Relaxed structures from a DFT study of the fcc Rh(111) / CsCl-type RuSi(110) junction

They can include metastable forms and reference structures, such as a clean host or a free molecule. Learned potentials proposed many of the starting structures, and made any amorphous part.

The stack (75 Rh, 40 Ru and 40 Si atoms), relaxed in r2SCAN under constraints:
155
Lattice="7.1237 0 0 2.4592 13.3264 0 0 0 33" pbc="T T F"
Rh 4.058 0.617 6.5
Rh 6.597 1.506 6.5
Rh 2.011 2.394 6.5
Rh 4.55 3.283 6.5
Rh 7.088 4.171 6.5
Rh 2.503 5.059 6.5
Rh 5.042 5.948 6.5
Rh 7.58 6.836 6.5
Rh 2.995 7.725 6.5
Rh 5.534 8.613 6.5
Rh 8.072 9.502 6.5
Rh 3.487 10.39 6.5
Rh 6.026 11.278 6.5
Rh 8.564 12.167 6.5
Rh 3.979 13.055 6.5
Rh 5.588 0.316 8.687
Rh 1.003 1.205 8.687
Rh 3.542 2.093 8.687
Rh 6.08 2.981 8.687
Rh 1.495 3.87 8.687
Rh 4.033 4.758 8.687
Rh 6.572 5.647 8.687
Rh 1.987 6.535 8.687
Rh 4.525 7.424 8.687
Rh 7.064 8.312 8.687
Rh 2.479 9.2 8.687
Rh 5.017 10.089 8.687
Rh 7.556 10.977 8.687
Rh 2.97 11.866 8.687
Rh 5.509 12.754 8.687
Rh 7.116 0.01 10.834
Rh 2.532 0.901 10.836
Rh 5.082 1.795 10.842
Rh 0.497 2.685 10.849
Rh 6.538 9.782 10.84
Rh 4.488 11.556 10.833
Rh 7.029 12.444 10.838
Rh 3.037 3.578 10.852
Rh 5.581 4.467 10.854
Rh 8.107 5.355 10.864
Rh 3.529 6.242 10.853
Rh 6.05 7.128 10.871
Rh 8.595 8.013 10.85
Rh 3.995 8.899 10.87
Rh 9.071 10.67 10.857
Rh 4.073 0.602 12.994
Rh 6.618 1.494 13.025
Rh 2.04 2.384 13.013
Rh 4.59 3.272 13.031
Rh 2.534 5.049 13.047
Rh 8.059 9.491 13.05
Rh 6.011 11.264 13.021
Rh 8.56 12.156 13.019
Rh 3.974 13.04 13.011
Rh 7.117 4.169 13.055
Rh 5.06 5.94 13.075
Rh 7.585 6.83 13.068
Rh 2.996 7.715 13.071
Rh 5.52 8.605 13.065
Rh 3.468 10.38 13.055
Rh 5.573 0.346 15.207
Rh 1.019 1.194 15.208
Rh 3.581 2.091 15.204
Rh 6.135 2.942 15.247
Rh 4.104 4.716 15.219
Rh 2.035 6.512 15.184
Rh 7.03 8.344 15.187
Rh 4.953 10.139 15.225
Rh 2.911 11.915 15.243
Rh 5.474 12.78 15.189
Rh 1.571 3.853 15.301
Rh 7.493 11.019 15.271
Rh 6.655 5.655 15.432
Rh 2.422 9.224 15.399
Rh 4.534 7.437 15.46
Si 5.758 11.546 17.239
Si 5.631 1.588 17.315
Si 3.252 3.271 17.279
Si 0.918 4.928 17.345
Si 8.085 9.891 17.302
Si 3.371 13.232 17.307
Si 5.68 6.586 17.41
Si 3.314 8.244 17.393
Ru 3.259 0.756 17.54
Ru 0.859 2.475 17.536
Ru 5.623 4.157 17.54
Ru 3.291 5.806 17.519
Ru 8.064 7.406 17.504
Ru 5.719 9.023 17.535
Ru 3.378 10.677 17.55
Ru 8.126 12.361 17.545
Ru 6.829 0.754 19.533
Si 2.073 1.586 19.465
Ru 4.461 2.426 19.538
Si 6.818 3.252 19.496
Ru 2.101 4.099 19.541
Si 4.459 4.912 19.519
Si 2.113 6.58 19.519
Si 6.893 8.252 19.52
Si 4.545 9.917 19.518
Ru 6.902 10.732 19.548
Si 2.178 11.575 19.493
Ru 4.534 12.406 19.544
Si 6.918 13.24 19.463
Ru 6.866 5.763 19.56
Ru 4.501 7.41 19.574
Ru 2.137 9.061 19.556
Si 3.355 13.246 21.55
Ru 3.273 0.752 21.598
Si 5.647 1.581 21.552
Ru 0.908 2.42 21.595
Si 3.284 3.243 21.562
Ru 5.669 4.086 21.602
Si 0.927 4.91 21.573
Ru 3.303 5.747 21.609
Si 5.685 6.58 21.583
Ru 8.063 7.414 21.611
Si 3.315 8.25 21.58
Ru 5.698 9.079 21.61
Si 8.075 9.92 21.568
Ru 3.333 10.741 21.602
Si 5.719 11.584 21.558
Ru 8.097 12.411 21.598
Ru 6.834 0.751 23.645
Si 2.09 1.584 23.645
Ru 4.47 2.417 23.645
Si 6.85 3.25 23.645
Ru 2.106 4.083 23.645
Si 4.486 4.916 23.645
Ru 6.866 5.749 23.645
Si 2.122 6.582 23.645
Ru 4.502 7.415 23.645
Si 6.882 8.247 23.645
Ru 2.138 9.08 23.645
Si 4.518 9.913 23.645
Ru 6.898 10.746 23.645
Si 2.154 11.579 23.645
Ru 4.534 12.412 23.645
Si 6.913 13.245 23.645
Ru 3.272 0.751 25.716
Si 5.652 1.584 25.716
Ru 0.908 2.417 25.716
Si 3.288 3.25 25.716
Ru 5.668 4.083 25.716
Si 0.924 4.916 25.716
Ru 3.304 5.749 25.716
Si 5.684 6.582 25.716
Ru 8.064 7.415 25.716
Si 3.32 8.247 25.716
Ru 5.7 9.08 25.716
Si 8.08 9.913 25.716
Ru 3.336 10.746 25.716
Si 5.716 11.579 25.716
Ru 8.095 12.412 25.716
Si 3.352 13.245 25.716

The stack (74 Rh, 40 Ru and 40 Si atoms), relaxed in r2SCAN under constraints:
154
Lattice="7.1237 0 0 2.4592 13.3264 0 0 0 33" pbc="T T F"
Rh 4.058 0.617 6.5
Rh 6.597 1.506 6.5
Rh 2.011 2.394 6.5
Rh 4.55 3.283 6.5
Rh 7.088 4.171 6.5
Rh 2.503 5.059 6.5
Rh 5.042 5.948 6.5
Rh 7.58 6.836 6.5
Rh 2.995 7.725 6.5
Rh 5.534 8.613 6.5
Rh 8.072 9.502 6.5
Rh 3.487 10.39 6.5
Rh 6.026 11.278 6.5
Rh 8.564 12.167 6.5
Rh 3.979 13.055 6.5
Rh 5.588 0.316 8.687
Rh 1.003 1.205 8.687
Rh 3.542 2.093 8.687
Rh 6.08 2.981 8.687
Rh 1.495 3.87 8.687
Rh 4.033 4.758 8.687
Rh 6.572 5.647 8.687
Rh 1.987 6.535 8.687
Rh 4.525 7.424 8.687
Rh 7.064 8.312 8.687
Rh 2.479 9.2 8.687
Rh 5.017 10.089 8.687
Rh 7.556 10.977 8.687
Rh 2.97 11.866 8.687
Rh 5.509 12.754 8.687
Rh 7.108 0.007 10.827
Rh 2.525 0.895 10.833
Rh 5.076 1.791 10.832
Rh 7.616 2.684 10.841
Rh 3.04 3.575 10.843
Rh 6.543 9.781 10.847
Rh 4.489 11.553 10.831
Rh 7.022 12.44 10.84
Rh 5.582 4.471 10.852
Rh 8.112 5.363 10.861
Rh 3.533 6.247 10.853
Rh 6.058 7.134 10.873
Rh 8.596 8.02 10.858
Rh 4.004 8.899 10.874
Rh 9.069 10.672 10.856
Rh 4.058 0.597 12.993
Rh 6.605 1.488 13.003
Rh 2.034 2.381 12.99
Rh 4.595 3.268 13.012
Rh 7.124 4.175 13.035
Rh 2.551 5.051 13.026
Rh 6.005 11.241 13.03
Rh 8.533 12.148 13.03
Rh 3.959 13.029 13.003
Rh 5.088 5.966 13.073
Rh 7.599 6.854 13.095
Rh 2.999 7.72 13.068
Rh 5.554 8.604 13.104
Rh 8.051 9.479 13.079
Rh 3.451 10.377 13.052
Rh 5.54 0.356 15.21
Rh 0.99 1.205 15.169
Rh 3.559 2.107 15.173
Rh 6.122 2.944 15.22
Rh 1.568 3.856 15.227
Rh 4.133 4.713 15.212
Rh 2.092 6.488 15.169
Rh 4.916 10.137 15.174
Rh 2.869 11.911 15.211
Rh 5.446 12.779 15.203
Rh 7.436 10.964 15.315
Rh 6.704 5.684 15.36
Rh 4.617 7.447 15.396
Rh 2.395 9.187 15.379
Si 5.882 11.588 17.232
Si 3.531 13.263 17.242
Si 5.796 1.626 17.306
Si 3.405 3.313 17.264
Si 1.049 4.988 17.276
Si 5.827 6.666 17.334
Si 3.46 8.29 17.328
Si 8.223 9.918 17.304
Ru 8.197 7.465 17.449
Ru 3.43 0.773 17.51
Ru 1.019 2.504 17.504
Ru 5.768 4.21 17.505
Ru 3.443 5.86 17.482
Ru 5.863 9.117 17.47
Ru 3.491 10.725 17.492
Ru 8.279 12.381 17.507
Si 2.228 1.63 19.419
Si 6.971 3.304 19.445
Si 2.232 6.64 19.434
Si 4.697 9.952 19.438
Si 7.074 13.281 19.438
Ru 6.976 0.794 19.492
Ru 4.609 2.47 19.494
Ru 2.248 4.15 19.496
Si 4.602 4.966 19.474
Ru 7.005 5.811 19.514
Ru 4.648 7.468 19.517
Si 7.029 8.297 19.461
Ru 2.279 9.112 19.513
Ru 7.05 10.78 19.517
Si 2.324 11.62 19.469
Ru 4.677 12.442 19.498
Si 5.796 1.629 21.507
Ru 1.054 2.465 21.549
Si 3.427 3.295 21.514
Si 1.07 4.961 21.521
Si 5.829 6.629 21.529
Si 3.462 8.294 21.531
Si 8.22 9.96 21.525
Si 5.858 11.627 21.516
Si 3.5 13.29 21.51
Ru 3.415 0.796 21.551
Ru 5.814 4.131 21.557
Ru 3.45 5.798 21.56
Ru 8.209 7.461 21.563
Ru 5.841 9.125 21.563
Ru 3.476 10.786 21.558
Ru 8.24 12.458 21.558
Ru 6.978 0.797 23.598
Si 2.234 1.63 23.598
Ru 4.614 2.463 23.598
Si 6.994 3.296 23.598
Ru 2.25 4.129 23.598
Si 4.63 4.962 23.598
Ru 7.01 5.795 23.598
Si 2.266 6.628 23.598
Ru 4.646 7.461 23.598
Si 7.026 8.293 23.598
Ru 2.282 9.126 23.598
Si 4.662 9.959 23.598
Ru 7.041 10.792 23.598
Si 2.298 11.625 23.598
Ru 4.677 12.458 23.598
Si 7.057 13.291 23.598
Ru 3.416 0.797 25.669
Si 5.796 1.63 25.669
Ru 1.052 2.463 25.669
Si 3.432 3.296 25.669
Ru 5.812 4.129 25.669
Si 1.068 4.962 25.669
Ru 3.448 5.795 25.669
Si 5.828 6.628 25.669
Ru 8.208 7.461 25.669
Si 3.464 8.293 25.669
Ru 5.844 9.126 25.669
Si 8.223 9.959 25.669
Ru 3.48 10.792 25.669
Si 5.859 11.625 25.669
Ru 8.239 12.458 25.669
Si 3.495 13.291 25.669

The stack (74 Rh, 40 Ru and 40 Si atoms), relaxed in r2SCAN under constraints:
154
Lattice="7.1237 0 0 2.4592 13.3264 0 0 0 33" pbc="T T F"
Rh 4.058 0.617 6.5
Rh 6.597 1.506 6.5
Rh 2.011 2.394 6.5
Rh 4.55 3.283 6.5
Rh 7.088 4.171 6.5
Rh 2.503 5.059 6.5
Rh 5.042 5.948 6.5
Rh 7.58 6.836 6.5
Rh 2.995 7.725 6.5
Rh 5.534 8.613 6.5
Rh 8.072 9.502 6.5
Rh 3.487 10.39 6.5
Rh 6.026 11.278 6.5
Rh 8.564 12.167 6.5
Rh 3.979 13.055 6.5
Rh 5.588 0.316 8.687
Rh 1.003 1.205 8.687
Rh 3.542 2.093 8.687
Rh 6.08 2.981 8.687
Rh 1.495 3.87 8.687
Rh 4.033 4.758 8.687
Rh 6.572 5.647 8.687
Rh 1.987 6.535 8.687
Rh 4.525 7.424 8.687
Rh 7.064 8.312 8.687
Rh 2.479 9.2 8.687
Rh 5.017 10.089 8.687
Rh 7.556 10.977 8.687
Rh 2.97 11.866 8.687
Rh 5.509 12.754 8.687
Rh 0.006 0.017 10.848
Rh 2.551 0.912 10.848
Rh 0.498 2.689 10.848
Rh 5.565 4.459 10.843
Rh 3.505 6.236 10.839
Rh 8.579 8.005 10.83
Rh 3.992 8.897 10.839
Rh 6.547 9.784 10.839
Rh 9.085 10.667 10.846
Rh 4.508 11.565 10.841
Rh 5.077 1.796 10.861
Rh 3.021 3.571 10.859
Rh 8.086 5.349 10.864
Rh 6.036 7.121 10.851
Rh 7.051 12.452 10.859
Rh 6.629 1.491 13.036
Rh 2.492 5.051 13.045
Rh 5.022 5.936 13.042
Rh 7.555 6.831 13.04
Rh 2.964 7.727 13.025
Rh 5.514 8.61 13.014
Rh 8.093 9.475 13.045
Rh 3.485 10.353 13.029
Rh 6.058 11.253 13.044
Rh 8.598 12.146 13.017
Rh 4.031 13.04 13.019
Rh 4.087 0.61 13.051
Rh 2.032 2.389 13.059
Rh 4.553 3.278 13.058
Rh 7.09 4.162 13.058
Rh 3.016 11.886 15.149
Rh 1.097 1.159 15.205
Rh 6.124 2.959 15.162
Rh 3.98 4.803 15.166
Rh 1.901 6.613 15.189
Rh 4.444 7.503 15.228
Rh 6.997 8.345 15.189
Rh 4.981 10.117 15.191
Rh 7.666 10.895 15.247
Rh 5.596 12.702 15.248
Rh 5.674 0.299 15.291
Rh 3.624 2.114 15.417
Rh 1.484 3.879 15.431
Rh 6.498 5.668 15.396
Si 2.655 8.153 16.803
Si 2.637 13.069 17.234
Si 4.989 1.39 17.322
Si 5.028 6.368 17.288
Si 7.385 9.668 17.317
Si 5 11.372 17.289
Si 2.638 3.069 17.386
Si 7.401 4.712 17.381
Ru 2.595 10.513 17.421
Ru 2.57 0.625 17.514
Ru 7.366 2.265 17.488
Ru 5.025 3.874 17.475
Ru 2.675 5.498 17.504
Ru 7.47 7.167 17.512
Ru 5.032 8.813 17.517
Ru 7.376 12.272 17.511
Si 3.823 9.672 19.409
Si 8.596 11.347 19.414
Ru 6.179 0.546 19.51
Si 1.404 1.364 19.487
Ru 3.823 2.217 19.53
Si 6.19 3.034 19.489
Ru 1.461 3.864 19.538
Si 3.848 4.712 19.487
Ru 6.232 5.518 19.519
Si 1.515 6.391 19.476
Si 6.239 8.028 19.462
Ru 8.591 8.874 19.545
Ru 6.22 10.533 19.488
Ru 3.855 12.172 19.463
Si 6.219 13.032 19.471
Ru 3.869 7.173 19.558
Si 5.001 1.361 21.539
Si 7.393 4.705 21.546
Si 5.023 6.376 21.534
Si 2.668 8.036 21.531
Si 7.423 9.697 21.514
Si 5.047 11.353 21.518
Si 2.686 13.018 21.525
Ru 2.607 0.527 21.554
Ru 7.379 2.198 21.575
Si 2.636 3.034 21.55
Ru 5.018 3.868 21.577
Ru 2.644 5.523 21.586
Ru 7.405 7.188 21.576
Ru 5.049 8.872 21.573
Ru 2.682 10.54 21.565
Ru 7.431 12.196 21.559
Ru 6.177 0.534 23.612
Si 1.433 1.367 23.612
Ru 3.813 2.199 23.612
Si 6.192 3.032 23.612
Ru 1.449 3.865 23.612
Si 3.828 4.698 23.612
Ru 6.208 5.531 23.612
Si 1.464 6.364 23.612
Ru 3.844 7.197 23.612
Si 6.224 8.03 23.612
Ru 8.604 8.863 23.612
Si 3.86 9.695 23.612
Ru 6.24 10.528 23.612
Si 8.62 11.361 23.612
Ru 3.876 12.194 23.612
Si 6.256 13.027 23.612
Ru 2.615 0.534 25.683
Si 4.995 1.367 25.683
Ru 7.374 2.199 25.683
Si 2.631 3.032 25.683
Ru 5.01 3.865 25.683
Si 7.39 4.698 25.683
Ru 2.646 5.531 25.683
Si 5.026 6.364 25.683
Ru 7.406 7.197 25.683
Si 2.662 8.03 25.683
Ru 5.042 8.863 25.683
Si 7.422 9.695 25.683
Ru 2.678 10.528 25.683
Si 5.058 11.361 25.683
Ru 7.438 12.194 25.683
Si 2.694 13.027 25.683

One of the parted halves (75 Rh atoms), relaxed in r2SCAN with the first 30 atoms held:
75
Lattice="7.1237 0 0 2.4592 13.3264 0 0 0 33" pbc="T T F"
Rh 4.058 0.617 6.5
Rh 6.597 1.506 6.5
Rh 2.011 2.394 6.5
Rh 4.55 3.283 6.5
Rh 7.088 4.171 6.5
Rh 2.503 5.059 6.5
Rh 5.042 5.948 6.5
Rh 7.58 6.836 6.5
Rh 2.995 7.725 6.5
Rh 5.534 8.613 6.5
Rh 8.072 9.502 6.5
Rh 3.487 10.39 6.5
Rh 6.026 11.278 6.5
Rh 8.564 12.167 6.5
Rh 3.979 13.055 6.5
Rh 5.588 0.316 8.687
Rh 1.003 1.205 8.687
Rh 3.542 2.093 8.687
Rh 6.08 2.981 8.687
Rh 1.495 3.87 8.687
Rh 4.033 4.758 8.687
Rh 6.572 5.647 8.687
Rh 1.987 6.535 8.687
Rh 4.525 7.424 8.687
Rh 7.064 8.312 8.687
Rh 2.479 9.2 8.687
Rh 5.017 10.089 8.687
Rh 7.556 10.977 8.687
Rh 2.97 11.866 8.687
Rh 5.509 12.754 8.687
Rh 7.118 0.016 10.864
Rh 2.532 0.906 10.864
Rh 5.071 1.794 10.864
Rh 7.609 2.682 10.864
Rh 3.024 3.57 10.864
Rh 5.563 4.459 10.864
Rh 8.101 5.347 10.864
Rh 3.516 6.236 10.864
Rh 6.054 7.124 10.864
Rh 8.592 8.013 10.864
Rh 4.007 8.901 10.864
Rh 6.546 9.79 10.864
Rh 9.085 10.678 10.865
Rh 4.5 11.566 10.864
Rh 7.038 12.455 10.865
Rh 4.061 0.606 13.048
Rh 6.601 1.493 13.048
Rh 2.016 2.383 13.048
Rh 4.553 3.27 13.046
Rh 7.092 4.159 13.046
Rh 2.507 5.048 13.048
Rh 5.045 5.937 13.046
Rh 7.583 6.824 13.048
Rh 2.998 7.713 13.047
Rh 5.537 8.6 13.047
Rh 8.075 9.49 13.047
Rh 3.49 10.378 13.049
Rh 6.029 11.267 13.047
Rh 8.567 12.155 13.047
Rh 3.983 13.044 13.046
Rh 5.594 0.304 15.189
Rh 1.008 1.191 15.19
Rh 3.546 2.079 15.189
Rh 6.084 2.968 15.189
Rh 1.5 3.856 15.189
Rh 4.037 4.745 15.189
Rh 6.576 5.633 15.189
Rh 1.99 6.523 15.19
Rh 4.529 7.408 15.189
Rh 7.069 8.3 15.189
Rh 2.483 9.186 15.189
Rh 5.021 10.075 15.189
Rh 7.56 10.964 15.189
Rh 2.974 11.851 15.19
Rh 5.515 12.74 15.19

One of the parted halves (75 Rh atoms, net moment 16.8 μB), relaxed in r2SCAN with the first 30 atoms held:
75
Lattice="7.1237 0 0 2.4592 13.3264 0 0 0 33" pbc="T T F"
Rh 4.058 0.617 6.5
Rh 6.597 1.506 6.5
Rh 2.011 2.394 6.5
Rh 4.55 3.283 6.5
Rh 7.088 4.171 6.5
Rh 2.503 5.059 6.5
Rh 5.042 5.948 6.5
Rh 7.58 6.836 6.5
Rh 2.995 7.725 6.5
Rh 5.534 8.613 6.5
Rh 8.072 9.502 6.5
Rh 3.487 10.39 6.5
Rh 6.026 11.278 6.5
Rh 8.564 12.167 6.5
Rh 3.979 13.055 6.5
Rh 5.588 0.316 8.687
Rh 1.003 1.205 8.687
Rh 3.542 2.093 8.687
Rh 6.08 2.981 8.687
Rh 1.495 3.87 8.687
Rh 4.033 4.758 8.687
Rh 6.572 5.647 8.687
Rh 1.987 6.535 8.687
Rh 4.525 7.424 8.687
Rh 7.064 8.312 8.687
Rh 2.479 9.2 8.687
Rh 5.017 10.089 8.687
Rh 7.556 10.977 8.687
Rh 2.97 11.866 8.687
Rh 5.509 12.754 8.687
Rh 7.119 0.016 10.865
Rh 2.534 0.904 10.865
Rh 5.073 1.793 10.865
Rh 7.611 2.681 10.865
Rh 3.026 3.57 10.865
Rh 5.564 4.458 10.865
Rh 8.103 5.347 10.865
Rh 3.518 6.235 10.865
Rh 6.056 7.124 10.865
Rh 8.595 8.012 10.865
Rh 4.01 8.9 10.865
Rh 6.548 9.789 10.865
Rh 9.087 10.677 10.865
Rh 4.501 11.565 10.865
Rh 7.04 12.454 10.865
Rh 4.064 0.604 13.046
Rh 6.603 1.493 13.047
Rh 2.018 2.381 13.046
Rh 4.556 3.269 13.046
Rh 7.095 4.158 13.047
Rh 2.51 5.047 13.047
Rh 5.048 5.935 13.047
Rh 7.587 6.824 13.047
Rh 3.002 7.712 13.046
Rh 5.54 8.6 13.047
Rh 8.079 9.489 13.047
Rh 3.493 10.377 13.046
Rh 6.032 11.266 13.046
Rh 8.57 12.154 13.046
Rh 3.985 13.042 13.046
Rh 5.595 0.302 15.191
Rh 1.01 1.19 15.191
Rh 3.549 2.078 15.191
Rh 6.087 2.967 15.192
Rh 1.503 3.855 15.192
Rh 4.041 4.744 15.191
Rh 6.579 5.632 15.192
Rh 1.994 6.521 15.192
Rh 4.532 7.408 15.192
Rh 7.071 8.297 15.192
Rh 2.486 9.186 15.191
Rh 5.024 10.074 15.191
Rh 7.562 10.963 15.191
Rh 2.977 11.851 15.191
Rh 5.516 12.739 15.192

One of the parted halves (40 Ru and 40 Si atoms), relaxed in r2SCAN with the first 32 atoms held:
80
Lattice="7.1237 0 0 2.4592 13.3264 0 0 0 33" pbc="T T F"
Ru 6.834 0.751 23.645
Si 2.09 1.584 23.645
Ru 4.47 2.417 23.645
Si 6.85 3.25 23.645
Ru 2.106 4.083 23.645
Si 4.486 4.916 23.645
Ru 6.866 5.749 23.645
Si 2.122 6.582 23.645
Ru 4.502 7.415 23.645
Si 6.882 8.247 23.645
Ru 2.138 9.08 23.645
Si 4.518 9.913 23.645
Ru 6.898 10.746 23.645
Si 2.154 11.579 23.645
Ru 4.534 12.412 23.645
Si 6.913 13.245 23.645
Ru 3.272 0.751 25.716
Si 5.652 1.584 25.716
Ru 0.908 2.417 25.716
Si 3.288 3.25 25.716
Ru 5.668 4.083 25.716
Si 0.924 4.916 25.716
Ru 3.304 5.749 25.716
Si 5.684 6.582 25.716
Ru 8.064 7.415 25.716
Si 3.32 8.247 25.716
Ru 5.7 9.08 25.716
Si 8.08 9.913 25.716
Ru 3.336 10.746 25.716
Si 5.716 11.579 25.716
Ru 8.095 12.412 25.716
Si 3.352 13.245 25.716
Si 5.652 1.584 17.381
Si 3.288 3.249 17.384
Si 0.922 4.918 17.383
Si 5.685 6.58 17.382
Si 3.319 8.248 17.384
Si 8.078 9.915 17.381
Si 5.717 11.577 17.383
Si 3.349 13.247 17.383
Ru 3.27 0.748 17.521
Ru 0.909 2.42 17.521
Ru 5.666 4.081 17.522
Ru 3.304 5.75 17.52
Ru 8.063 7.416 17.522
Ru 5.7 9.08 17.521
Ru 3.335 10.746 17.52
Ru 8.096 12.413 17.521
Si 2.09 1.584 19.455
Si 6.85 3.25 19.456
Si 4.485 4.916 19.456
Si 2.122 6.582 19.456
Si 6.881 8.248 19.456
Si 4.518 9.913 19.455
Si 2.154 11.579 19.456
Si 6.913 13.245 19.456
Ru 6.834 0.752 19.559
Ru 4.469 2.416 19.559
Ru 2.106 4.084 19.559
Ru 6.865 5.749 19.559
Ru 4.501 7.414 19.559
Ru 2.138 9.081 19.559
Ru 6.897 10.746 19.559
Ru 4.533 12.411 19.559
Ru 3.272 0.751 21.594
Si 5.652 1.584 21.575
Ru 0.908 2.417 21.594
Si 3.288 3.25 21.574
Ru 5.668 4.083 21.594
Si 0.925 4.916 21.574
Ru 3.304 5.749 21.594
Si 5.683 6.582 21.575
Ru 8.064 7.414 21.594
Si 3.32 8.247 21.574
Ru 5.7 9.08 21.594
Si 8.08 9.913 21.575
Ru 3.336 10.746 21.595
Si 5.715 11.579 21.574
Ru 8.096 12.412 21.594
Si 3.352 13.245 21.574
